Relaxed structures: amorphous Ge44P14Te24Se18

A learned potential made each cell by melting and quenching, and DFT then relaxed it at 0 K.

A cell of the glass, with its volume free (44 Ge, 14 P, 18 Se and 24 Te atoms), relaxed in r2SCAN+rVV10:
100
Lattice="14.0036 0 0 0 14.0036 0 0 0 14.0036" pbc="T T T"
Ge 9.744 4.121 0.131
Te 4.102 7.757 0.055
Ge 3.301 13.594 0.34
Ge 9.468 10.549 0.377
Ge 7.067 13.744 0.847
Ge 7.844 7.454 1.142
Se 5.117 12.281 1.18
Te 12.457 4.989 1.275
Ge 6.385 4.041 1.379
Ge 4.006 5.174 1.395
Ge 1.109 5.789 1.361
Te 0.179 8.39 1.533
Ge 13.591 13.587 1.472
Se 9.091 12.623 1.616
Se 12.137 1.461 1.68
Te 10.085 8.671 2.125
P 1.799 0.24 2.181
Ge 6.696 1.702 2.37
P 1.633 2.466 2.46
Te 8.264 5.322 2.78
Te 6.282 9.187 2.865
P 3.706 2.96 3.024
Te 12.637 11.701 2.954
Te 2.285 9.53 3.186
Ge 12.663 7.036 3.52
P 4.27 6.194 3.65
Te 8.975 1.719 3.653
P 0.871 6.074 3.793
Ge 8.414 10.653 3.94
Ge 4.876 0.9 4
Ge 12.183 2.638 3.952
Ge 2.595 13.098 4.215
P 0.659 2.52 4.452
P 3.472 4.396 4.617
Ge 6.476 7.098 4.675
Te 6.41 12.471 4.834
Ge 2.534 7.503 4.923
Ge 0.467 11.82 4.864
Ge 4.312 10.727 5.027
P 1.281 4.494 5.264
Se 12.553 8.818 5.408
Ge 12.004 0.614 5.547
P 10.176 13.091 5.473
P 1.519 0.743 5.737
Se 10.862 5.588 5.787
P 5.801 1.984 5.973
Ge 8.174 2.312 6.059
Ge 0.824 9.701 6.265
P 13.861 13.533 6.46
Te 5.262 8.818 6.644
Te 8.549 9.682 6.614
Ge 4.575 3.831 6.664
Se 3.105 12.016 6.875
Ge 8.822 0.15 7.109
Ge 9.939 3.77 7.118
Ge 12.175 7.141 7.142
Te 10.859 11.304 7.1
Se 6.277 5.272 7.327
Ge 6.856 12.696 7.439
Ge 11.491 1.922 7.615
Ge 5.275 0.556 7.843
Ge 2.84 1.04 7.796
Se 0.433 6.631 7.817
Se 2.822 3.427 8.206
Ge 8.728 6.946 8.182
Ge 6.814 10.496 8.722
Te 13.356 3.194 8.805
Ge 4.903 6.786 8.857
Te 13.81 10.55 8.872
Se 10.906 7.977 9.024
Se 10.112 0.634 9.069
Ge 2.418 11.611 9.243
Te 9.225 4.51 9.532
Se 1.771 0.038 9.62
Se 6.001 1.903 9.746
Ge 0.352 8.09 9.764
Se 7.074 7.726 9.965
Se 8.88 11.486 10.062
Ge 11.753 4.544 10.458
Se 2.586 8.551 10.581
Se 4.624 5.15 11.033
Te 4.996 12.007 10.963
Ge 9.31 9.229 11.324
Ge 12.952 6.705 11.431
Ge 5.602 0.463 11.618
Te 0.982 5.041 11.945
Ge 7.43 11.841 11.931
Ge 3.022 6.662 11.979
Te 11.265 2.606 12.249
Ge 6.452 6.378 12.339
P 7.708 0.088 12.638
Te 9.662 6.417 12.688
Te 11.488 10.331 12.716
Te 7.303 3.651 12.889
Te 13.752 13.509 12.871
P 7.65 9.859 13.135
Se 3.997 1.535 13.157
Te 1.84 11.766 13.163
Ge 11.876 7.606 13.685
Ge 13.468 2.92 13.89

A cell of the glass, with its volume free (44 Ge, 14 P, 18 Se and 24 Te atoms), relaxed in r2SCAN+rVV10:
100
Lattice="14.1423 0 0 0 14.1423 0 0 0 14.1423" pbc="T T T"
Te 4.087 2.512 0.015
Ge 5.257 0.131 0.216
Se 0.302 4.518 0.347
Ge 9.736 7.962 0.307
Te 6.859 11.019 0.34
P 13.461 11.573 0.29
Se 3.525 5.702 0.95
Te 0.999 1.072 0.951
Ge 12.115 4.025 0.964
Se 2.536 11.378 1.068
Ge 4.457 8.027 1.232
P 10.838 9.992 1.173
Se 0.79 8.104 1.364
Ge 3.091 13.627 1.356
Te 6.997 6.924 1.789
Te 11.662 0.002 1.864
Ge 8.68 10.387 2.074
Te 11.098 6.371 2.177
Ge 5.431 4.704 2.295
Ge 1.278 5.682 2.259
Ge 6.622 0.169 2.446
Te 8.462 2.145 2.813
Ge 12.792 8.403 2.972
Te 5.392 10.372 3.73
Te 8.285 12.589 3.66
Ge 3.193 0.222 3.793
Ge 7.266 8.449 3.883
Ge 10.191 0.347 4.032
Te 2.25 2.669 4.056
Se 12.437 3.3 4.508
P 9.532 8.827 4.506
Se 5.406 0.384 4.621
Te 1.801 10.481 4.766
Se 13.901 7.216 4.945
Ge 6.894 2.956 4.97
Se 13.672 13.789 5.084
Te 8.591 5.304 5.188
Ge 0.072 1.958 5.294
Ge 1.795 13.032 5.415
P 5.727 7.458 5.479
P 9.549 10.787 5.544
Ge 12.635 5.388 5.773
Ge 11.798 9.78 5.947
P 5.541 9.53 6.082
P 10.238 7.992 6.542
Te 8.45 1.517 6.647
Te 4.61 3.94 6.662
Ge 3.208 9.505 6.732
Ge 7.769 10.257 7.014
Ge 10.526 5.643 7.074
Ge 7.226 6.584 7.07
Te 2.427 7.188 7.499
Ge 0.618 2.508 7.671
Se 13.253 10.532 7.79
Ge 2.108 13.065 7.904
P 8.636 8.289 8.019
P 6.812 12.183 7.967
Te 13.902 4.886 8.099
Te 10.587 13.488 8.123
Ge 3.001 2.729 8.269
Ge 6.345 4.655 8.514
P 3.127 11.035 8.495
Te 4.177 0.381 8.603
Ge 7.899 2.612 8.899
Ge 0.205 8.008 9.275
Se 5.748 8.74 9.266
Ge 5.356 11.047 9.438
Ge 12.383 12.066 9.444
Ge 8.41 13.039 9.498
Se 10.061 3.302 9.633
Se 13.915 1.506 9.674
Ge 0.398 13.322 9.714
Se 1.885 9.972 10.016
P 4.864 5.415 10.202
Ge 3.578 7.649 10.216
Se 7.378 0.85 10.545
Te 11.398 8.35 10.541
Te 3.118 3.721 10.69
Se 8.864 11.524 11.224
Se 8.188 6.385 11.271
Ge 3.951 0.152 11.535
Se 1.084 6.969 11.517
Ge 11.994 10.698 11.51
Ge 9.431 4.392 11.641
Se 5.086 11.995 11.59
P 1.642 13.126 11.755
Te 11.929 0.435 12.152
Ge 6.058 5.794 12.231
Te 11.922 4.811 12.396
Ge 2.423 10.893 12.632
P 14.101 10.349 12.705
Te 5.159 8.19 12.757
Ge 7.731 13.077 12.941
Ge 11.651 7.367 12.971
Ge 14.002 8.051 13.275
Ge 14.09 13.632 13.359
Te 8.48 2.927 13.554
P 11.353 11.392 13.732
Ge 10.209 13.486 13.914
Ge 6.193 4.087 14.079

A cell of the glass, with its volume free (44 Ge, 14 P, 18 Se and 24 Te atoms), relaxed in r2SCAN+rVV10:
100
Lattice="14.0178 0 0 0 14.0178 0 0 0 14.0178" pbc="T T T"
Te 2.09 0.186 0.061
Te 5.657 8.545 0.059
Se 13.046 6.132 0.693
Se 2.313 10.141 0.684
Se 11.624 10.064 0.883
P 1.368 3.989 1.115
Te 6.022 13.506 1.316
Ge 0.003 1.943 1.366
Te 8.058 5.755 1.387
Ge 7.887 8.295 1.379
Ge 0.936 11.969 1.523
P 3.44 3.652 1.605
P 1.1 6.102 1.632
Se 11.571 13.677 1.968
Te 11.7 3.195 2.196
Ge 11.081 11.469 2.715
Ge 4.126 13.955 3.025
Se 8.72 11.568 3.081
P 3.182 2.119 3.229
Se 6.895 3.004 3.186
Se 10.983 7.22 3.218
Ge 7.487 0.639 3.478
Ge 10.386 1.204 3.492
P 1.098 1.58 3.488
Ge 9.654 5.14 3.511
Se 2.479 12.303 3.547
Te 4.884 6.35 3.558
Ge 7.661 9.453 3.588
Te 5.159 10.493 3.64
Ge 0.701 6.359 4.027
Se 1.599 8.611 4.262
Te 12.834 10.659 4.406
Ge 13.797 13.337 4.429
P 0.234 3.234 4.665
Ge 3.898 8.397 4.784
P 5.451 0.219 4.947
Ge 12.383 6.556 4.999
Se 1.919 4.618 5.22
Ge 8.442 6.314 5.444
Ge 6.208 3.334 5.474
P 6.197 5.696 5.541
Ge 3.999 2.071 5.722
P 8.316 8.625 5.67
Te 11.636 0.596 5.932
Ge 5.58 12.083 5.948
Se 11.673 4.514 6.039
Ge 10.414 9.853 6.239
P 7.87 11.875 6.373
Ge 13.797 1.982 6.621
Te 1.447 13.895 6.644
P 11.821 7.914 6.817
Se 4.261 8.544 7.131
Ge 13.896 9.062 7.349
Te 8.061 2.988 7.351
Ge 5.272 6.394 7.629
Ge 7.234 9.782 7.583
Se 1.262 7.039 7.695
Ge 8.784 5.496 7.754
Ge 11.349 5.865 8.174
Te 7.446 13.312 8.379
Te 3.874 4.373 8.482
Ge 0.804 11.982 8.529
Ge 4.935 12.542 8.505
Te 0.128 3.067 8.944
Ge 13.774 5.714 8.92
Te 9.61 10.114 8.974
Se 7.096 6.741 9.081
Se 12.76 13.111 9.158
Ge 3.747 0.57 9.414
Ge 10.802 7.918 9.865
Te 10.236 1.3 9.979
Te 13.146 9.262 10.031
Ge 11.193 3.798 10.134
Te 4.786 10.394 10.214
P 2.073 13.12 10.316
Ge 11.816 11.562 10.806
Ge 3.772 4.853 11.082
Ge 7.839 2.611 11.167
Se 9.135 4.772 11.194
Ge 0.206 6.266 11.347
Te 5.57 0.286 11.39
P 2.923 11.524 11.496
Te 2.636 7.158 11.615
Ge 0.366 0.017 11.836
Se 2.413 2.968 11.86
P 12.25 3.232 12.264
Ge 11.279 0.987 12.531
Te 10.477 7.516 12.526
Ge 1.262 9.935 12.505
Te 5.822 4.576 12.618
Te 8.455 11.546 12.673
Se 13.602 11.838 12.684
Ge 5.955 10.817 12.839
Ge 0.278 4.324 12.89
Ge 13.213 8.008 12.924
Ge 4.247 12.75 13.097
Ge 4.309 2.411 13.548
Ge 10.37 4.244 13.577
Te 8.851 1.911 13.682
Ge 9.521 9.555 13.983

A cell of the glass, with its volume free (44 Ge, 14 P, 18 Se and 24 Te atoms), relaxed in r2SCAN+rVV10:
100
Lattice="13.9818 0 0 0 13.9818 0 0 0 13.9818" pbc="T T T"
P 6.492 4.492 0.515
P 11.305 10.08 0.587
Te 13.584 10.853 1.229
Ge 7.86 2.734 1.273
P 9.93 3.952 1.326
Se 12.039 0.886 1.47
Te 7.734 9.388 1.532
Te 0.409 3.791 1.573
Te 4.035 1.744 1.775
P 3.378 5.664 2.142
Ge 9.354 6.201 2.123
P 3.444 8.765 2.295
Ge 0.582 1.048 2.419
Ge 10.014 10.351 2.525
Ge 1.397 7.184 2.556
P 4.94 7.167 2.616
Se 11.678 6.836 2.786
Se 7.18 12.874 2.789
Ge 11.108 2.647 2.867
Se 2.697 11.98 3.183
Ge 6.34 10.649 3.358
Ge 9.744 12.71 3.454
P 7.484 2.361 3.595
Ge 3.839 3.758 3.589
P 3.994 10.244 3.811
Ge 12.965 4.04 3.874
Ge 5.792 0.622 3.978
P 9.43 1.452 4.048
Ge 10.763 8.625 4.105
Te 12.892 12.699 4.2
Te 6.357 4.443 4.54
P 0.214 2.133 4.614
Se 0.678 9.242 4.679
Se 4.928 7.073 4.91
Ge 1.191 11.604 5.229
Te 8.651 7.702 5.336
Te 0.58 5.666 5.535
Ge 7.395 10.026 5.553
Ge 1.995 3.356 5.765
Ge 12.538 9.098 5.819
Ge 12.815 0.733 5.904
Te 9.482 11.69 6.031
Ge 10.407 1.703 6.206
Ge 2.811 7.295 6.304
Te 10.132 4.333 6.512
Te 6.275 0.357 6.7
Ge 8.781 0.055 7.232
Ge 4.794 3.205 7.415
Ge 3.741 9.517 7.489
Te 2.81 12.024 7.542
Se 6.194 9.924 7.58
Ge 12.214 7.489 7.691
Te 13.025 10.885 7.702
Se 4.006 5.731 7.845
Se 13.979 0.242 7.903
Ge 1.136 2.374 7.949
Ge 11.762 5.171 8.405
Se 10.206 8.802 8.462
Se 6.898 3.446 8.938
Te 0.317 8.364 8.919
Ge 13.567 3.775 9.272
Se 7.077 7.035 9.272
Te 3.266 2.025 9.412
Ge 6.355 0.994 9.663
Te 4.655 12.36 9.837
Te 8.895 13.752 9.803
Ge 9.84 2.697 9.916
Se 3.534 8.864 9.865
Ge 9.226 7.32 10.122
Ge 11.116 10.65 10.083
Ge 3.584 6.238 10.241
P 10.377 5.265 10.381
Te 0.638 5.823 10.529
Se 12.263 2.258 10.649
Ge 6.121 5.182 10.564
Ge 5.617 9.86 11.083
Se 1.201 10.85 11.475
Se 12.071 8.867 11.607
Te 8.637 10.74 11.909
Ge 3.047 12.33 11.901
P 9.062 2.85 12.25
Ge 9.808 8.473 12.194
Se 11.861 13.031 12.209
P 11.399 5.507 12.398
Te 6.049 0.864 12.519
Se 3.117 3.913 12.46
Ge 7.75 4.906 12.528
Te 1.611 0.338 12.902
Ge 13.953 12.255 12.991
Te 5.17 7.605 13.137
P 10.867 3.531 13.295
Ge 13.008 2.271 13.517
Te 4.968 11.384 13.45
Ge 8.513 0.909 13.628
Ge 9.495 6.461 13.558
Ge 4.945 2.971 13.674
Ge 3.205 5.918 13.777
Te 0.962 7.203 13.771
Ge 10.175 12.125 13.823
Ge 3.145 9.32 13.872

A cell of the glass, with its volume free (44 Ge, 14 P, 18 Se and 24 Te atoms), relaxed in r2SCAN+rVV10:
100
Lattice="14.0705 0 0 0 14.0705 0 0 0 14.0705" pbc="T T T"
P 12.87 4.298 0.032
Ge 10.855 5.619 0.424
Te 6.26 1.822 0.548
Te 7.598 7.517 0.462
Ge 3.532 10.78 0.453
Te 11.44 11.338 0.481
Ge 2.148 2.851 0.714
P 0.803 4.847 0.796
Ge 4.886 7.71 0.826
Ge 13.44 9.733 0.86
Ge 8.805 2.624 1.175
Ge 7.824 10.06 1.173
Ge 1.316 11.156 1.509
Ge 0.333 13.447 1.627
Ge 11.895 13.491 1.967
Se 5.158 10.009 2.063
Te 4.704 5.177 2.756
Ge 10.536 5.89 2.856
Ge 1.622 7.38 2.932
Te 13.093 8.149 2.881
P 2.626 2.223 3.013
P 0.682 5.119 2.988
Se 12.231 2.473 3.249
Te 9.674 9.755 3.25
Ge 5.261 2.42 3.4
P 1.38 0.429 3.495
Te 8.567 4.27 3.506
Te 5.106 13.271 3.71
Ge 12.566 4.825 3.763
Ge 7.17 6.642 3.777
Se 1.638 10.712 3.853
P 9.617 7.542 4.278
P 1.588 3.635 4.366
Ge 2.686 12.727 4.507
Te 12.295 12.723 4.546
Ge 13.393 0.97 4.74
Se 7.8 1.29 4.999
Ge 3.437 5.024 5.06
Te 2.157 7.261 5.644
Ge 5.156 3.429 5.899
Ge 6.584 13.491 5.889
P 12.602 5.581 5.964
P 6.32 6.623 6.082
Ge 11.159 7.546 6.215
Te 12.897 9.512 6.253
Se 4.944 10.323 6.499
Te 8.656 11.99 6.454
Ge 11.232 3.652 6.559
P 7.782 8.151 6.59
Se 2.114 13.01 6.783
Ge 8.988 1.812 7.076
Te 13.253 1.789 7.201
P 8.454 4.195 7.213
Ge 0.662 5.422 7.157
Ge 10.931 13.922 7.213
Se 3.869 1.993 7.416
P 6.366 4.831 7.371
Ge 5.5 0.353 7.921
Ge 3.48 11.444 7.973
Ge 6.482 9.333 8.077
Ge 12.201 11.248 8.107
Ge 9.534 7.354 8.178
P 7.493 1.218 8.882
Te 11.209 4.655 9.04
Se 3.432 5.251 9.014
Se 2.104 9.854 9.015
Ge 8.021 11.094 8.958
Te 0.009 7.067 9.175
P 8.723 4.598 9.323
Te 10.294 9.75 9.405
Se 4.83 12.757 9.501
Ge 2.006 3.265 9.7
Te 1.084 13.841 9.737
Ge 0.229 11.287 9.856
Ge 8.366 13.348 9.923
Se 10.746 13.803 9.855
Te 5.742 7.984 10.14
Ge 5.366 4.383 10.48
Ge 7.81 2.81 10.732
Ge 2.231 6.67 10.725
Se 12.618 2.566 11.035
Ge 10.247 1.783 11.248
Te 4.057 1.965 11.165
Ge 4.68 10.295 11.171
Ge 13.041 5.108 11.703
Se 1.367 4.487 11.87
Te 7.319 10.476 11.977
Ge 1.662 13.424 12.217
Se 0.492 11.377 12.352
Te 7.705 13.226 12.408
Se 4.818 5.395 12.747
Te 13.492 8.207 12.729
Te 10.777 7.737 12.942
Se 3.529 8.933 12.978
Te 4.047 13.054 13.299
Ge 12.768 2.022 13.388
Se 10.714 0.816 13.48
Ge 4.304 3.214 13.487
Se 9.163 4.316 13.465
Ge 0.843 0.947 13.907

A cell of the glass, with its volume free (44 Ge, 14 P, 18 Se and 24 Te atoms), relaxed in r2SCAN+rVV10:
100
Lattice="14.0205 0 0 0 14.0205 0 0 0 14.0205" pbc="T T T"
Ge 0.387 9.011 0.033
Ge 4.784 1.521 0.103
Ge 0.755 13.471 0.127
Se 10.079 5.764 0.268
Te 3.103 3.67 0.489
Ge 7.624 4.733 0.519
Ge 7.605 8.731 0.539
Te 7.258 13.106 0.692
Ge 6.18 10.758 0.952
Ge 2.605 12.047 1.095
Ge 13.713 4.013 1.449
Ge 11.135 9.851 1.517
Te 10.036 1.796 1.623
Ge 11.212 4.121 1.675
Te 13.742 6.793 1.816
Se 0.09 0.825 1.997
Ge 10.478 7.379 2.239
Te 5.782 2.792 2.331
Se 1.814 10.236 2.413
Se 3.82 13.716 2.377
Se 3.903 7.21 2.49
P 8.116 7.805 2.669
P 7.33 5.798 2.768
Se 9.311 11.042 2.886
Ge 2.056 1.015 3.345
Ge 8.223 2.521 3.338
Se 5.657 10.677 3.331
Ge 1.773 6.121 3.364
Ge 2.275 3.495 3.769
Se 10.797 5.395 3.779
Ge 5.354 5.989 4.041
Ge 3.617 9.306 4.066
Se 12.258 12.66 4.295
Ge 7.618 9.431 4.442
Ge 8.543 4.697 4.636
Ge 13.977 10.181 4.841
Ge 10.593 11.054 4.898
Te 11.662 8.678 4.994
Te 7.796 0.582 5.066
Se 0.32 3.41 5.123
Ge 4.329 3.953 5.144
P 2.631 11.932 5.536
Te 1.333 7.71 5.563
Ge 4.935 12.62 5.633
Ge 1.418 13.951 5.551
Se 5.841 7.584 5.709
Ge 5.943 2.147 6.101
Te 11.221 3.314 6.533
Ge 13.067 13.434 6.5
Te 9.039 7.135 6.918
Te 9.004 11.509 6.858
P 4.544 0.461 7.207
P 3.425 4.705 7.163
P 2.451 1.137 7.4
Ge 3.864 7.124 7.417
Ge 1.192 3.708 7.501
Te 5.693 10.89 7.593
Te 13.471 10.889 7.585
Ge 0.434 6.187 7.694
Ge 2.018 11.522 7.72
Se 7.038 3.439 7.806
Ge 10.755 5.363 7.992
Ge 11.216 0.882 8.074
Ge 10.176 9.396 8.329
Se 12.425 6.809 8.825
P 1.898 13.6 8.928
Ge 8.998 2.343 8.97
P 3.777 10.841 9.157
Ge 4.68 3.731 9.268
Ge 7.799 6.675 9.264
P 4.956 0.496 9.39
Te 1.753 7.748 9.402
P 7.027 13.744 9.471
Se 12.919 1.889 9.607
Te 5.261 6.362 9.834
Te 10.518 12.443 9.95
P 3.66 12.904 10.119
Te 9.516 4.673 10.258
Te 8.317 8.943 10.274
Te 2.094 4.119 10.539
Ge 0.096 0.078 10.587
Ge 13.77 9.776 10.596
P 7.897 1.254 10.834
Se 6.979 12.061 11.046
Ge 12.743 12.048 11.21
Ge 0.516 6.395 11.526
Ge 3.65 9.41 11.929
Te 6.293 2.776 11.999
Se 1.582 10.827 11.959
Ge 8.999 13.325 12.116
P 1.704 0.593 12.286
Te 12.384 8.216 12.297
Ge 1.387 2.858 12.688
Ge 5.272 13.195 12.734
Se 13.214 3.671 13.097
Te 6.515 6.835 13.206
Te 2.407 7.332 13.28
Se 9.617 9.611 13.611
P 4.27 11.128 13.675
Te 12.336 12.671 13.743
